Relaxed structures from a DFT study of the aqueous cleavage of the As-O bond of As(OH)2-OAs(OH)2 (a cluster model of the native oxide of a III-V compound of As) by F⁻; 3 further explicit waters

They can include metastable forms and fragments. Learned potentials proposed many of the starting structures.

The reactants' complex (2 As, 1 F, 10 H and 8 O atoms, charge -1, singlet), relaxed in B3LYP-D4 in a continuum of water:
21
pbc="F F F"
O 1.556 -2.783 0.805
As 1.467 -1.713 -0.659
O -0.308 -1.775 -0.98
O 1.546 -0.085 0.162
As 1.36 0.428 1.927
O 0.247 -0.883 2.471
O 0.22 1.781 1.63
F -1.816 -1.277 1.036
O 1.451 1.881 -1.741
O -1.983 1.18 0.187
O -0.96 0.585 -2.387
H 1.069 -2.374 1.555
H -0.888 -1.614 -0.169
H -0.593 -0.99 1.916
H -0.577 1.55 1.068
H 1.544 1.228 -1.005
H 1.26 2.722 -1.3
H -2.027 0.241 0.512
H -1.702 1.086 -0.751
H -0.738 -0.292 -2.001
H -0.13 1.101 -2.276

The products' complex (2 As, 1 F, 10 H and 8 O atoms, charge -1, singlet), relaxed in B3LYP-D4 in a continuum of water:
21
pbc="F F F"
O 0.791 0.838 1.417
As 0.052 2.34 0.674
O -0.729 1.566 -0.754
O -1.334 2.403 1.823
As -2.328 -1.392 1.105
O -0.76 -1.317 2.009
O -1.912 -0.735 -0.413
F -2.989 0.233 1.861
O 2.971 0.209 -0.121
O -0.107 -2.107 -1.839
O 1.266 0.265 -2.249
H 1.617 0.597 0.92
H -1.197 0.685 -0.55
H -0.201 -0.54 1.735
H -1.888 1.587 1.822
H 2.432 0.183 -0.956
H 3.281 -0.7 0.009
H -0.796 -1.65 -1.276
H 0.38 -2.675 -1.223
H 0.852 -0.629 -2.189
H 0.6 0.839 -1.805

An intermediate (2 As, 1 F, 10 H and 8 O atoms, charge -1, singlet), relaxed in B3LYP-D4 in a continuum of water:
21
pbc="F F F"
O 0.346 2.368 3.004
As -1.08 2.318 1.869
O -1.743 0.68 2.296
O -0.203 1.856 0.36
As 0.988 0.422 -0.019
O -0.042 -0.851 0.809
O 1.989 0.765 1.469
F 2.582 -1.242 -0.216
O -1.314 -1.696 -1.501
O -2.002 1.058 -1.664
O 1.308 -2.321 -2.203
H 1.042 1.749 2.685
H -1.179 -0.01 1.864
H -0.575 -1.284 0.095
H 2.684 0.082 1.473
H -1.529 -0.753 -1.676
H -0.416 -1.852 -1.879
H -1.458 1.431 -0.933
H -2.918 1.14 -1.359
H 1.844 -1.917 -1.459
H 1.675 -1.942 -3.015

A reactant or product on its own (2 As, 4 H and 5 O atoms, singlet), relaxed in B3LYP-D4 in a continuum of water:
11
pbc="F F F"
O -0.747 1.045 1.39
As 0.69 1.654 0.398
O 1.78 0.318 0.911
O 0.17 0.983 -1.211
As -0.522 -0.645 -1.642
O 0.636 -1.676 -0.636
O -1.847 -0.708 -0.43
H -1.339 1.792 1.585
H 1.476 -0.529 0.504
H 1.302 -2.069 -1.226
H -1.599 -0.164 0.357

A reactant or product on its own (1 As, 1 F, 2 H and 2 O atoms, singlet), relaxed in B3LYP-D4 in a continuum of water:
6
pbc="F F F"
O 0.77 -0.752 0.932
As -0.376 0.501 0.353
O -0.804 -0.537 -1.046
F 0.888 1.469 -0.547
H 1.098 -0.515 1.818
H -1.576 -0.166 -1.509

A reactant or product on its own (1 As, 3 H and 3 O atoms, singlet), relaxed in B3LYP-D4 in a continuum of water:
7
pbc="F F F"
O -0.18 -1.253 0.765
As -0.075 -0.089 -0.641
O -1.118 1.165 0.144
O 1.385 0.815 -0.057
H -0.122 -2.164 0.428
H -2.05 0.988 -0.065
H 2.16 0.537 -0.574
